Relaxed structures from a DFT study of interstitial H at the As core of the 30° Shockley partial in GaAs (F-43m)

They can include metastable forms and reference structures, such as a clean host or a free molecule. Learned potentials proposed many of the starting structures, and made any amorphous part.

The defect in the dipole's cell (As288Ga288H, charge +1), relaxed in r2SCAN:
577
Lattice="21.4436 -19.6645 0.9696 20.3312 19.6645 -0.8532 0 0 16.0337" pbc="T T T"
As 12.492 9.404 -0.361
Ga 28.726 10.226 -0.29
As 17.193 6.13 -0.188
As 24.152 6.125 -0.157
Ga 19.512 6.939 -0.156
Ga 26.459 6.939 -0.208
As 19.486 9.395 -0.169
As 26.428 9.39 -0.215
Ga 14.825 10.21 -0.237
Ga 21.802 10.207 -0.164
As 14.851 12.673 -0.208
Ga 24.114 13.48 -0.156
Ga 17.259 3.677 -0.123
Ga 24.221 3.672 -0.1
As 21.803 12.664 -0.128
Ga 17.18 13.483 -0.138
As 24.134 15.934 -0.075
Ga 15.214 0.408 0.039
As 17.242 15.942 -0.047
Ga 19.569 16.776 -0.024
As 12.967 -0.463 0.122
Ga 26.864 -2.86 0.237
Ga 12.991 -2.924 0.273
As 29.296 -6.936 0.404
As 31.642 -3.588 0.395
Ga 10.735 -6.31 0.456
Ga 31.623 -6.071 0.496
As 10.759 -3.902 0.463
As 8.394 -7.005 0.592
Ga 6.102 -2.902 0.725
Ga 33.996 -2.812 0.86
As 6.128 -0.43 0.887
Ga 3.891 0.445 0.978
As 41.197 -0.424 1.103
Ga 38.914 0.414 1.168
As 4.218 2.886 1.216
As 34.163 -0.37 1.29
Ga 6.588 3.679 1.292
As 6.639 6.139 1.383
Ga 34.49 3.746 1.51
As 34.53 6.187 1.542
Ga 8.985 6.926 1.561
Ga 11.327 10.25 1.617
As 11.43 2.805 1.68
As 32.192 2.991 1.679
As 13.689 6.127 1.718
Ga 29.911 6.995 1.671
As 29.895 9.432 1.69
As 9.575 -0.63 1.781
Ga 13.747 3.668 1.794
As 27.623 6.134 1.788
Ga 16.015 6.942 1.802
Ga 22.992 6.938 1.848
As 15.998 9.4 1.781
As 22.962 9.392 1.836
Ga 18.322 10.211 1.832
Ga 25.272 10.205 1.798
As 25.265 12.657 1.829
As 18.439 2.857 1.903
As 25.383 2.856 1.909
Ga 20.748 3.672 1.915
Ga 27.681 3.679 1.851
As 20.681 6.126 1.856
As 18.335 12.669 1.87
Ga 20.654 13.486 1.886
As 23.222 -0.419 2.048
As 30.044 -0.411 1.955
Ga 25.522 0.402 2.009
As 20.7 15.943 1.973
Ga 23.014 16.776 1.953
As 16.316 -0.421 2.078
Ga 11.77 0.388 2.056
Ga 18.6 0.407 2.051
As 18.724 -16.787 2.215
Ga 21.037 -15.954 2.18
As 21.048 -3.684 2.189
Ga 16.422 -2.875 2.202
Ga 23.36 -2.872 2.192
As 21.108 -13.499 2.259
Ga 16.502 -12.67 2.316
Ga 23.429 -12.682 2.27
As 16.507 -10.22 2.337
As 23.453 -10.225 2.295
Ga 18.816 -9.406 2.293
Ga 25.78 -9.415 2.342
As 18.794 -6.953 2.273
As 25.771 -6.957 2.31
Ga 14.17 -6.169 2.337
Ga 21.107 -6.139 2.258
As 14.134 -3.717 2.283
As 28.053 -3.68 2.285
Ga 30.373 -2.824 2.322
Ga 28.096 -6.137 2.381
Ga 9.568 -3.027 2.4
Ga 32.169 0.652 2.386
As 30.45 -10.261 2.486
Ga 11.889 -9.466 2.451
As 11.884 -7.035 2.46
As 32.791 -6.937 2.535
Ga 7.239 -6.194 2.614
As 7.252 -3.751 2.678
Ga 35.131 -6.154 2.755
As 35.186 -3.695 2.845
Ga 7.464 0.396 2.789
Ga 37.539 -2.893 2.935
As 2.794 -0.423 2.97
Ga 0.521 0.424 3.036
As 37.783 -0.439 3.157
Ga 35.5 0.365 3.261
As 7.805 2.813 3.282
As 35.616 2.853 3.469
Ga 10.185 3.582 3.615
As 10.165 6.069 3.595
Ga 33.382 6.992 3.566
As 12.494 9.405 3.647
Ga 31.087 3.848 3.693
As 31.053 6.262 3.681
Ga 12.493 6.929 3.697
Ga 28.737 10.226 3.713
As 14.941 2.855 3.838
As 28.843 2.861 3.843
As 17.193 6.129 3.821
Ga 26.465 6.95 3.798
As 19.49 9.397 3.838
As 26.432 9.4 3.792
Ga 14.824 10.218 3.773
Ga 21.806 10.212 3.844
As 14.844 12.682 3.804
Ga 24.128 13.488 3.849
As 21.918 2.855 3.932
Ga 17.258 3.674 3.887
Ga 24.22 3.672 3.908
As 24.159 6.127 3.851
Ga 19.512 6.94 3.853
As 21.814 12.669 3.878
Ga 17.175 13.486 3.877
As 24.172 15.945 3.924
Ga 15.12 0.406 4.045
Ga 22.06 0.402 4.043
Ga 28.915 0.38 3.98
As 17.231 15.945 3.974
Ga 19.558 16.775 3.992
As 12.834 -0.444 4.119
As 19.764 -0.415 4.064
As 26.629 -0.422 4.057
As 22.179 -16.781 4.18
Ga 17.576 -15.963 4.235
Ga 24.513 -15.95 4.194
As 17.579 -3.688 4.214
As 24.534 -3.691 4.221
Ga 19.88 -2.868 4.183
As 17.643 -13.504 4.306
As 24.586 -13.496 4.277
Ga 19.953 -12.682 4.271
Ga 26.924 -12.694 4.348
As 19.97 -10.225 4.297
Ga 22.287 -9.411 4.296
As 15.33 -6.962 4.338
As 22.27 -6.955 4.273
Ga 17.634 -6.141 4.278
Ga 24.591 -6.146 4.299
Ga 12.959 -2.901 4.273
Ga 26.852 -2.868 4.255
As 13.051 -10.238 4.442
As 26.955 -10.229 4.36
Ga 15.352 -9.41 4.352
As 29.3 -6.937 4.411
Ga 10.703 -6.2 4.447
As 10.681 -3.755 4.44
As 31.658 -3.587 4.4
Ga 29.289 -9.412 4.465
Ga 31.629 -6.071 4.502
As 8.393 -6.995 4.597
Ga 6.152 -2.883 4.721
H 9.278 -0.607 4.732
As 6.313 -0.418 4.84
Ga 34.036 -2.85 4.856
Ga 4.026 0.421 4.939
Ga 32.252 0.648 4.87
As 41.147 -0.424 5.14
Ga 38.859 0.415 5.215
As 4.244 2.873 5.212
As 34.374 -0.437 5.288
Ga 6.612 3.65 5.29
As 6.652 6.12 5.38
Ga 34.511 3.753 5.489
As 32.228 2.974 5.644
As 34.538 6.193 5.55
Ga 8.992 6.919 5.565
Ga 11.328 10.251 5.625
As 11.422 2.811 5.706
As 13.687 6.129 5.73
Ga 29.906 7.012 5.711
As 29.892 9.449 5.712
Ga 13.742 3.67 5.809
Ga 27.673 3.687 5.83
As 27.619 6.143 5.797
Ga 16.014 6.943 5.809
As 16 9.401 5.787
As 22.962 9.392 5.844
Ga 18.325 10.21 5.839
Ga 25.271 10.205 5.808
As 25.261 12.655 5.841
As 30.241 -0.355 5.95
As 18.436 2.859 5.914
As 25.377 2.857 5.919
Ga 20.747 3.671 5.925
As 20.681 6.126 5.864
Ga 22.993 6.938 5.854
As 18.343 12.668 5.874
Ga 20.662 13.488 5.891
Ga 23.037 16.782 5.949
Ga 18.584 0.407 6.045
Ga 25.484 0.403 6.047
As 20.719 15.945 5.974
As 16.29 -0.415 6.066
As 23.194 -0.421 6.074
Ga 11.74 0.402 6.136
As 18.715 -16.787 6.229
Ga 21.032 -15.955 6.193
As 21.041 -3.685 6.203
Ga 16.405 -2.867 6.204
Ga 23.353 -2.873 6.205
As 9.533 -0.617 6.238
As 21.106 -13.499 6.269
Ga 16.507 -12.664 6.323
Ga 23.428 -12.678 6.281
As 23.456 -10.221 6.304
Ga 18.816 -9.403 6.305
As 18.79 -6.95 6.287
As 25.78 -6.95 6.317
Ga 14.158 -6.151 6.341
Ga 21.103 -6.139 6.271
As 14.113 -3.698 6.282
As 28.077 -3.661 6.29
Ga 30.402 -2.788 6.321
As 16.507 -10.214 6.35
Ga 11.879 -9.431 6.448
Ga 25.784 -9.41 6.35
As 11.862 -6.991 6.442
Ga 28.108 -6.125 6.387
As 30.452 -10.266 6.492
As 32.789 -6.937 6.546
Ga 9.552 -3.036 6.514
Ga 7.232 -6.194 6.624
As 7.235 -3.756 6.702
Ga 35.127 -6.153 6.775
As 35.173 -3.692 6.881
As 2.859 -0.417 6.931
Ga 37.521 -2.881 6.956
Ga 0.576 0.421 7.011
Ga 7.425 0.399 6.958
As 37.701 -0.42 7.212
Ga 35.405 0.441 7.347
As 7.791 2.827 7.314
As 35.6 2.899 7.487
Ga 10.175 3.584 7.645
As 10.162 6.072 7.606
Ga 33.375 6.998 7.571
Ga 31.088 3.732 7.679
As 31.072 6.184 7.679
Ga 12.49 6.931 7.708
As 12.495 9.406 7.656
Ga 28.728 10.246 7.725
As 28.816 2.886 7.841
As 17.193 6.132 7.83
Ga 26.46 6.946 7.809
As 19.489 9.397 7.848
As 26.43 9.399 7.802
Ga 14.827 10.213 7.781
As 14.854 12.675 7.81
Ga 29.001 0.441 7.914
As 14.939 2.855 7.851
As 21.913 2.854 7.943
Ga 17.252 3.677 7.897
Ga 24.218 3.674 7.918
As 24.153 6.128 7.861
Ga 19.512 6.941 7.861
Ga 21.805 10.212 7.853
As 21.81 12.669 7.888
Ga 17.184 13.485 7.88
Ga 24.122 13.49 7.859
As 24.161 15.945 7.937
As 26.701 -0.409 8.032
As 17.251 15.944 7.97
Ga 19.581 16.776 7.994
As 19.724 -0.414 8.079
Ga 15.138 0.406 8.062
Ga 22.025 0.4 8.061
As 22.195 -16.783 8.18
Ga 24.529 -15.958 8.192
As 17.557 -3.681 8.223
As 24.544 -3.684 8.225
Ga 19.863 -2.867 8.192
As 12.868 -0.423 8.162
Ga 17.578 -15.958 8.25
As 17.643 -13.5 8.316
As 24.594 -13.501 8.279
Ga 19.955 -12.681 8.281
Ga 26.933 -12.703 8.346
As 19.974 -10.224 8.304
Ga 22.291 -9.409 8.304
As 15.311 -6.952 8.347
As 22.277 -6.952 8.28
Ga 17.619 -6.135 8.287
Ga 24.598 -6.141 8.304
Ga 12.948 -2.88 8.282
Ga 26.864 -2.859 8.254
As 13.032 -10.218 8.447
As 26.957 -10.236 8.363
Ga 15.34 -9.404 8.36
As 29.297 -6.94 8.419
As 31.643 -3.589 8.412
Ga 29.289 -9.415 8.47
Ga 10.717 -6.211 8.471
Ga 31.624 -6.072 8.512
As 10.698 -3.789 8.501
As 8.395 -6.983 8.608
Ga 6.135 -2.875 8.744
Ga 33.996 -2.813 8.877
As 6.239 -0.416 8.934
Ga 3.975 0.422 8.97
As 41.215 -0.424 9.126
Ga 38.928 0.412 9.188
As 4.234 2.875 9.226
As 34.162 -0.371 9.307
Ga 6.6 3.665 9.305
As 6.646 6.132 9.395
Ga 34.491 3.748 9.526
As 34.531 6.189 9.556
Ga 8.989 6.924 9.574
Ga 11.329 10.251 9.634
As 11.414 2.792 9.717
As 32.192 2.993 9.695
As 13.684 6.124 9.738
Ga 29.911 7.006 9.688
As 29.891 9.446 9.706
As 9.447 -0.577 9.804
Ga 13.723 3.662 9.816
As 27.624 6.14 9.805
Ga 16.01 6.94 9.818
As 15.999 9.4 9.798
Ga 18.322 10.212 9.849
Ga 25.27 10.209 9.815
As 25.264 12.66 9.848
As 18.428 2.857 9.923
As 25.384 2.858 9.926
Ga 20.74 3.669 9.934
Ga 27.682 3.683 9.867
As 20.677 6.124 9.874
Ga 22.99 6.938 9.865
As 22.961 9.393 9.853
As 18.34 12.671 9.886
Ga 20.66 13.489 9.902
As 30.045 -0.411 9.97
Ga 25.522 0.403 10.025
As 20.716 15.947 9.99
Ga 23.035 16.781 9.966
As 16.254 -0.412 10.11
As 23.221 -0.419 10.062
Ga 11.61 0.352 10.138
Ga 18.556 0.405 10.073
As 18.731 -16.789 10.231
Ga 21.044 -15.958 10.196
As 21.045 -3.684 10.203
Ga 16.39 -2.865 10.223
Ga 23.358 -2.872 10.207
As 21.113 -13.502 10.274
Ga 16.502 -12.667 10.331
Ga 23.434 -12.685 10.285
As 23.456 -10.227 10.311
Ga 18.816 -9.404 10.309
As 18.793 -6.951 10.287
As 25.772 -6.959 10.324
Ga 21.105 -6.139 10.274
As 14.093 -3.685 10.302
As 28.054 -3.681 10.301
Ga 30.374 -2.824 10.338
As 16.507 -10.217 10.351
Ga 25.782 -9.417 10.354
Ga 14.148 -6.138 10.357
Ga 28.097 -6.138 10.396
Ga 32.169 0.653 10.4
As 30.452 -10.262 10.502
Ga 11.872 -9.415 10.471
As 11.849 -6.969 10.487
Ga 9.525 -2.867 10.491
As 32.793 -6.936 10.552
Ga 7.236 -6.183 10.632
As 7.253 -3.748 10.706
Ga 35.133 -6.154 10.772
As 35.189 -3.694 10.861
Ga 7.577 0.393 10.948
Ga 37.542 -2.893 10.951
As 2.853 -0.417 10.98
Ga 0.564 0.42 11.05
As 37.785 -0.439 11.172
Ga 35.502 0.364 11.275
As 7.782 2.838 11.325
As 35.618 2.852 11.482
Ga 10.153 3.593 11.629
As 10.163 6.078 11.617
Ga 33.381 6.997 11.574
Ga 31.087 3.85 11.708
As 31.052 6.265 11.695
Ga 12.49 6.93 11.715
As 12.494 9.406 11.666
Ga 28.737 10.23 11.733
As 17.186 6.124 11.839
Ga 26.464 6.951 11.814
As 26.432 9.403 11.809
Ga 14.824 10.217 11.79
As 14.846 12.682 11.82
As 14.922 2.848 11.859
As 21.916 2.854 11.947
As 28.844 2.862 11.858
Ga 17.244 3.667 11.908
Ga 24.219 3.671 11.923
As 24.158 6.127 11.867
Ga 19.507 6.936 11.87
As 19.487 9.394 11.855
Ga 21.804 10.21 11.861
As 21.813 12.668 11.896
Ga 17.176 13.487 11.892
Ga 24.127 13.489 11.869
Ga 28.917 0.38 11.994
As 17.234 15.945 11.989
As 24.17 15.948 11.951
Ga 19.562 16.776 12.004
As 19.759 -0.417 12.068
As 26.631 -0.422 12.071
Ga 15.051 0.4 12.1
Ga 22.056 0.401 12.053
As 22.19 -16.782 12.194
Ga 17.579 -15.964 12.249
Ga 24.523 -15.956 12.202
As 17.573 -3.688 12.221
As 24.535 -3.692 12.234
Ga 19.875 -2.87 12.195
As 12.74 -0.434 12.206
As 17.645 -13.505 12.319
As 24.592 -13.499 12.291
Ga 19.956 -12.683 12.284
As 19.972 -10.226 12.31
Ga 22.29 -9.412 12.31
As 15.326 -6.958 12.343
As 22.272 -6.956 12.287
Ga 17.631 -6.14 12.29
Ga 24.593 -6.147 12.313
Ga 12.93 -2.879 12.315
Ga 26.853 -2.868 12.27
Ga 26.927 -12.69 12.355
As 13.048 -10.231 12.442
As 26.956 -10.226 12.372
Ga 15.35 -9.406 12.363
As 29.3 -6.935 12.426
As 31.659 -3.586 12.416
Ga 29.289 -9.41 12.479
Ga 10.676 -6.136 12.5
Ga 31.63 -6.07 12.518
As 10.633 -3.674 12.518
As 8.386 -6.99 12.617
Ga 6.156 -2.898 12.748
Ga 34.036 -2.85 12.871
As 6.347 -0.434 12.907
Ga 32.251 0.648 12.884
Ga 4.053 0.423 12.982
As 41.157 -0.423 13.143
Ga 38.867 0.415 13.224
As 4.241 2.88 13.234
As 34.373 -0.437 13.302
Ga 6.593 3.691 13.304
As 6.645 6.149 13.401
Ga 34.511 3.751 13.5
As 34.539 6.19 13.557
Ga 8.988 6.932 13.581
Ga 11.328 10.253 13.642
As 11.377 2.78 13.728
As 32.228 2.973 13.658
As 13.673 6.109 13.749
Ga 29.906 7.006 13.727
As 29.892 9.442 13.727
Ga 13.714 3.642 13.827
Ga 27.673 3.684 13.845
As 27.618 6.14 13.813
Ga 16.003 6.93 13.827
As 15.994 9.392 13.804
Ga 25.269 10.2 13.825
As 18.438 2.856 13.927
As 25.377 2.856 13.934
Ga 20.748 3.67 13.94
As 20.68 6.124 13.88
Ga 22.992 6.936 13.87
As 22.959 9.389 13.861
Ga 18.319 10.204 13.856
As 18.338 12.663 13.891
As 25.257 12.651 13.861
Ga 20.657 13.485 13.907
As 30.241 -0.354 13.966
As 20.708 15.943 13.992
Ga 23.023 16.781 13.969
As 16.311 -0.424 14.068
As 23.197 -0.423 14.083
Ga 18.598 0.405 14.053
Ga 25.487 0.401 14.06
As 18.718 -16.787 14.243
Ga 21.035 -15.955 14.206
As 21.044 -3.687 14.213
Ga 16.413 -2.876 14.219
Ga 23.355 -2.875 14.218
As 21.107 -13.499 14.284
Ga 16.508 -12.666 14.335
Ga 23.43 -12.679 14.293
As 23.456 -10.221 14.319
Ga 18.818 -9.406 14.318
As 18.794 -6.953 14.297
As 25.78 -6.949 14.333
Ga 21.105 -6.141 14.284
As 14.124 -3.715 14.289
As 28.077 -3.661 14.306
Ga 30.403 -2.788 14.337
Ga 11.621 0.371 14.269
As 16.509 -10.218 14.358
Ga 25.784 -9.41 14.365
As 11.87 -7.011 14.443
Ga 14.165 -6.164 14.355
Ga 28.108 -6.124 14.403
As 30.451 -10.257 14.511
Ga 11.881 -9.448 14.454
As 32.789 -6.934 14.563
Ga 7.23 -6.208 14.646
Ga 9.528 -3.009 14.631
As 7.225 -3.771 14.736
Ga 35.127 -6.152 14.791
As 35.172 -3.691 14.896
Ga 37.52 -2.881 14.969
As 2.842 -0.415 14.951
Ga 0.561 0.424 15.023
Ga 7.336 0.429 14.998
As 37.7 -0.419 15.221
As 9.511 -0.618 15.277
As 7.753 2.85 15.327
Ga 35.403 0.442 15.36
As 35.598 2.9 15.502
Ga 10.148 3.597 15.65
As 10.153 6.079 15.625
Ga 33.379 6.982 15.581
Ga 31.088 3.726 15.695
As 31.073 6.177 15.695
Ga 12.486 6.928 15.723
Ga 29.001 0.438 15.931
As 14.947 2.848 15.862
As 28.815 2.883 15.857
As 26.7 -0.41 16.049
As 21.917 2.852 15.957
As 19.743 -0.417 16.085
Ga 22.039 0.399 16.072
As 22.187 -16.781 16.199
Ga 24.519 -15.952 16.209
As 17.574 -3.691 16.232
As 24.544 -3.684 16.242
Ga 19.876 -2.87 16.205
Ga 17.576 -15.957 16.264
As 17.641 -13.5 16.331
As 24.589 -13.497 16.297
Ga 19.954 -12.681 16.295
As 19.973 -10.224 16.32
Ga 22.291 -9.409 16.32
As 22.276 -6.952 16.296
Ga 17.629 -6.144 16.3
Ga 24.598 -6.141 16.321
Ga 26.925 -12.692 16.367
As 26.954 -10.228 16.384
Ga 15.346 -9.419 16.373
As 15.324 -6.969 16.356
As 13.04 -10.239 16.451
Ga 29.287 -9.411 16.489
